Relaxed structures: Aea2 Si2CN4(100) on Pnma SrCaSn(100)

3 cells of Si2CN4(100) on 2 of SrCaSn(100), with [013] along [001]; the film is strained by +2.8% and −5.0% in the plane and +0.1% along its normal. The learned potential PET-MAD placed the film on the substrate, for up to three pairs of terminations. DFT then relaxed up to 6 Å on each side of the interface, with the rest of the substrate held and the rest of the film rigid, and the same atoms of each slab alone.

The interface (21 C, 24 Ca, 84 N, 42 Si, 24 Sn and 24 Sr atoms), relaxed in r2SCAN+rVV10:
219
Lattice="0 9.6068 0 -10.2823 0 0 0 0 56" pbc="T T F"
Sr -8.998 7.885 6.581
Sr -3.857 7.885 6.581
Ca -9.001 3.959 7.215
Ca -3.86 3.959 7.215
Sn -6.426 5.95 7.835
Sn -1.285 5.95 7.835
Sn -8.998 1.097 8.426
Sn -3.856 1.097 8.426
Ca -6.425 9.056 9.071
Ca -1.284 9.056 9.071
Sr -6.425 3.086 10.041
Sr -1.284 3.086 10.041
Sr -8.994 6.578 10.47
Sr -3.853 6.578 10.47
Ca -8.998 0.694 11.581
Ca -3.857 0.694 11.581
Sn -6.426 8.554 12.282
Sn -1.285 8.554 12.282
Sn -8.997 3.751 12.515
Sn -3.856 3.751 12.515
Ca -6.426 5.484 13.248
Ca -1.285 5.484 13.248
Sr -6.426 1.752 14.321
Sr -1.285 1.752 14.321
Sr -8.997 7.855 14.684
Sr -3.856 7.855 14.684
Ca -8.997 4.123 15.757
Ca -3.856 4.123 15.757
Sn -6.426 5.856 16.49
Sn -1.285 5.856 16.49
Sn -8.997 1.053 16.724
Sn -3.856 1.053 16.724
Ca -6.426 8.927 17.457
Ca -1.285 8.927 17.457
Sr -6.426 3.052 18.529
Sr -1.285 3.052 18.529
Sr -8.997 6.555 18.893
Sr -3.856 6.555 18.893
Ca -8.997 0.68 19.966
Ca -3.856 0.68 19.966
Sn -6.426 8.554 20.699
Sn -1.285 8.554 20.699
Sn -8.997 3.751 20.932
Sn -3.856 3.751 20.932
Ca -6.426 5.484 21.665
Ca -1.285 5.484 21.665
Sr -6.426 1.752 22.738
Sr -1.285 1.752 22.738
Sr -8.997 7.855 23.102
Sr -3.856 7.855 23.102
Ca -8.997 4.123 24.175
Ca -3.856 4.123 24.175
Sn -6.426 5.856 24.907
Sn -1.285 5.856 24.907
Sn -8.997 1.053 25.141
Sn -3.856 1.053 25.141
Ca -1.307 8.895 25.743
Ca -6.403 8.941 25.994
Sr -6.38 2.962 26.754
Sr -1.413 2.88 26.944
Sr -3.857 6.643 27.301
Sr -8.941 6.29 27.383
Ca -9.232 0.362 28.485
Sn -1.158 7.965 28.621
Sn -6.458 8.274 29.075
Sn -4.03 3.568 29.167
Sn -9.087 3.564 29.587
Ca -1.416 5.316 30.085
Sr -6.406 1.671 30.237
Ca -3.081 9.516 30.313
Ca -6.332 5.561 30.511
Si -3.204 2.985 31.493
N -4.914 0.28 31.733
Si -5.831 8.461 31.689
N -1.724 3.736 31.773
N -8.002 6.183 31.932
Si -9.079 4.908 32.041
N -4.837 7.011 32.003
N -1.633 9.239 32.163
C -0.529 8.768 32.294
Sr -0.162 1.807 32.411
N -9.594 8.58 32.435
C -3.877 6.467 32.526
N -6.419 2.298 32.772
Si -8.325 7.516 32.9
Si -5.006 1.294 33.048
C -7.418 2.946 32.995
N -2.946 5.881 33.022
N -3.697 2.381 33.11
N -8.462 3.559 33.095
Si -1.668 4.725 33.116
N -0.139 5.46 33.124
N -6.938 8.527 33.069
N -1.797 3.767 34.547
N -8.634 6.988 34.544
N -5.229 0.532 34.555
Si -6.667 9.211 34.624
Si -3.273 2.914 34.709
Si -10.072 6.11 34.696
N -8.01 0.633 35.054
C -8.98 1.327 35.175
N -10.013 1.994 35.194
N -1.104 7.069 35.201
C -2.082 7.773 35.233
N -4.519 3.899 35.319
C -5.498 4.602 35.284
N -6.509 5.263 35.263
N -3.095 8.432 35.283
Si -3.979 0.219 35.687
Si -0.556 3.442 35.689
Si -7.417 6.642 35.681
N -2.997 1.613 35.822
N -9.848 4.814 35.841
N -6.436 8.025 35.848
N -4.719 0.011 37.217
N -1.292 3.213 37.217
N -8.146 6.416 37.217
Si -2.26 1.828 37.389
Si -9.115 5.03 37.389
Si -5.687 8.232 37.389
N -1.256 0.523 37.783
N -8.111 3.725 37.783
N -4.684 6.927 37.783
C -7.219 2.925 37.913
C -3.791 6.128 37.913
C -0.364 9.33 37.913
N -6.365 2.081 38.043
N -2.938 5.283 38.043
N -9.793 8.485 38.043
Si -4.949 1.219 38.414
Si -1.522 4.421 38.414
Si -8.376 7.624 38.414
N -3.486 2.088 38.573
N -0.059 5.29 38.573
N -6.914 8.492 38.573
N -5.205 0.488 39.958
N -1.778 3.69 39.958
N -8.632 6.892 39.958
Si -3.238 2.819 40.119
Si -10.093 6.021 40.119
Si -6.665 9.223 40.119
N -8.084 0.478 40.488
N -4.657 3.68 40.488
N -1.229 6.882 40.488
C -8.933 1.324 40.622
C -5.506 4.526 40.622
C -2.079 7.728 40.622
N -9.827 2.12 40.752
N -6.399 5.322 40.752
N -2.972 8.524 40.752
Si -3.977 0.225 41.14
Si -0.549 3.427 41.14
Si -7.404 6.629 41.14
N -3.009 1.61 41.316
N -9.864 4.813 41.316
N -6.437 8.015 41.316
N -4.719 0.011 42.671
N -1.292 3.213 42.671
N -8.146 6.416 42.671
Si -2.26 1.828 42.844
Si -9.115 5.03 42.844
Si -5.687 8.232 42.844
N -1.256 0.523 43.238
N -8.111 3.725 43.238
N -4.684 6.927 43.238
C -7.219 2.925 43.367
C -3.791 6.128 43.367
C -0.364 9.33 43.367
N -6.365 2.081 43.497
N -2.938 5.283 43.497
N -9.793 8.485 43.497
Si -4.949 1.219 43.868
Si -1.522 4.421 43.868
Si -8.376 7.624 43.868
N -3.486 2.088 44.028
N -0.059 5.29 44.028
N -6.914 8.492 44.028
N -5.179 0.461 45.399
N -1.752 3.663 45.399
N -8.607 6.865 45.399
Si -3.217 2.805 45.573
Si -10.072 6.007 45.573
Si -6.644 9.209 45.573
N -7.976 0.592 45.975
N -4.549 3.794 45.975
N -1.121 6.997 45.975
C -8.924 1.316 46.134
C -5.497 4.518 46.134
C -2.069 7.721 46.134
N -9.915 1.986 46.307
N -6.487 5.188 46.307
N -3.06 8.39 46.307
Si -3.971 0.186 46.602
Si -0.543 3.389 46.602
Si -7.398 6.591 46.602
N -3 1.581 46.757
N -9.854 4.783 46.757
N -6.427 7.986 46.757
N -4.836 0.088 48.109
N -1.409 3.29 48.109
N -8.264 6.493 48.109
Si -2.421 1.936 48.385
Si -9.276 5.139 48.385
Si -5.849 8.341 48.385
N -1.429 0.606 48.835
N -8.284 3.808 48.835
N -4.857 7.011 48.835
Si -4.979 1.568 48.93
C -7.367 3.054 48.902
Si -1.552 4.77 48.93
C -3.94 6.256 48.902
Si -8.407 7.973 48.93
C -0.512 9.459 48.902
N -6.504 2.2 48.972
N -3.076 5.402 48.972
N -9.931 8.605 48.972
N -3.645 2.293 49.455
N -0.218 5.495 49.455
N -7.073 8.698 49.455

The strained slab of Aea2 Si2CN4(100) alone (21 C, 84 N and 42 Si atoms), relaxed in r2SCAN+rVV10:
147
Lattice="0 9.6068 0 -10.2823 0 0 0 0 30.72" pbc="T T F"
N -1.209 3.055 6.524
N -8.064 6.258 6.524
N -4.637 9.46 6.524
N -1.388 0.205 7.067
Si -1.989 1.754 7.059
C -7.173 2.808 7.112
N -8.243 3.407 7.067
Si -8.844 4.956 7.059
C -3.745 6.01 7.112
N -4.815 6.61 7.067
Si -5.416 8.158 7.059
C -0.318 9.212 7.112
N -6.166 2.172 7.16
N -2.739 5.375 7.16
N -9.593 8.577 7.16
Si -4.899 1.089 7.608
Si -1.471 4.291 7.608
Si -8.326 7.494 7.608
N -3.461 1.986 7.884
N -0.034 5.188 7.884
N -6.889 8.39 7.884
N -5.297 0.534 9.234
N -1.869 3.737 9.234
N -8.724 6.939 9.234
Si -3.326 2.861 9.385
Si -10.181 6.063 9.385
Si -6.753 9.265 9.385
N -8.104 0.647 9.651
N -4.676 3.85 9.651
N -1.249 7.052 9.651
C -9.043 1.379 9.848
C -5.615 4.581 9.848
C -2.188 7.783 9.848
N -10.016 2.072 10.03
N -6.589 5.274 10.03
N -3.162 8.477 10.03
Si -4.089 0.251 10.425
Si -0.662 3.453 10.425
Si -7.517 6.656 10.425
N -3.134 1.654 10.603
N -9.989 4.856 10.603
N -6.561 8.059 10.603
N -4.837 0.046 11.96
N -1.41 3.248 11.96
N -8.265 6.451 11.96
Si -2.378 1.862 12.132
Si -9.233 5.065 12.132
Si -5.806 8.267 12.132
N -1.374 0.558 12.526
N -8.229 3.76 12.526
N -4.802 6.962 12.526
C -7.337 2.96 12.656
C -3.91 6.162 12.656
C -0.482 9.365 12.656
N -6.483 2.116 12.786
N -3.056 5.318 12.786
N -9.911 8.52 12.786
Si -5.067 1.254 13.157
Si -1.64 4.456 13.157
Si -8.495 7.658 13.157
N -3.604 2.123 13.316
N -0.177 5.325 13.316
N -7.032 8.527 13.316
N -5.323 0.523 14.701
N -1.896 3.725 14.701
N -8.751 6.927 14.701
Si -3.356 2.854 14.862
Si -10.211 6.056 14.862
Si -6.784 9.258 14.862
N -8.202 0.512 15.231
N -4.775 3.715 15.231
N -1.347 6.917 15.231
C -9.052 1.359 15.365
C -5.624 4.561 15.365
C -2.197 7.763 15.365
N -9.945 2.155 15.495
N -6.518 5.357 15.495
N -3.09 8.559 15.495
Si -4.095 0.259 15.883
Si -0.667 3.462 15.883
Si -7.522 6.664 15.883
N -3.127 1.645 16.059
N -9.982 4.848 16.059
N -6.555 8.05 16.059
N -4.837 0.046 17.414
N -1.41 3.248 17.414
N -8.265 6.451 17.414
Si -2.378 1.862 17.587
Si -9.233 5.065 17.587
Si -5.806 8.267 17.587
N -1.374 0.558 17.981
N -8.229 3.76 17.981
N -4.802 6.962 17.981
C -7.337 2.96 18.11
C -3.91 6.162 18.11
C -0.482 9.365 18.11
N -6.483 2.116 18.24
N -3.056 5.318 18.24
N -9.911 8.52 18.24
Si -5.067 1.254 18.611
Si -1.64 4.456 18.611
Si -8.495 7.658 18.611
N -3.604 2.123 18.77
N -0.177 5.325 18.77
N -7.032 8.527 18.77
N -5.297 0.496 20.142
N -1.87 3.698 20.142
N -8.725 6.9 20.142
Si -3.335 2.84 20.316
Si -10.19 6.042 20.316
Si -6.763 9.244 20.316
N -8.094 0.627 20.718
N -4.667 3.829 20.718
N -1.24 7.031 20.718
C -9.042 1.351 20.877
C -5.615 4.553 20.877
C -2.187 7.756 20.877
N -10.033 2.021 21.05
N -6.605 5.223 21.05
N -3.178 8.425 21.05
Si -4.089 0.221 21.345
Si -0.662 3.424 21.345
Si -7.517 6.626 21.345
N -3.118 1.616 21.5
N -9.973 4.818 21.5
N -6.545 8.02 21.5
N -4.955 0.123 22.852
N -1.527 3.325 22.852
N -8.382 6.528 22.852
Si -2.539 1.971 23.128
Si -9.394 5.173 23.128
Si -5.967 8.376 23.128
N -1.548 0.641 23.578
C -7.486 3.089 23.645
N -8.402 3.843 23.578
C -4.058 6.291 23.645
N -4.975 7.046 23.578
C -0.631 9.493 23.645
Si -5.098 1.603 23.673
N -6.622 2.235 23.715
Si -1.67 4.805 23.673
N -3.195 5.437 23.715
Si -8.525 8.007 23.673
N -10.05 8.639 23.715
N -3.763 2.328 24.198
N -0.336 5.53 24.198
N -7.191 8.732 24.198
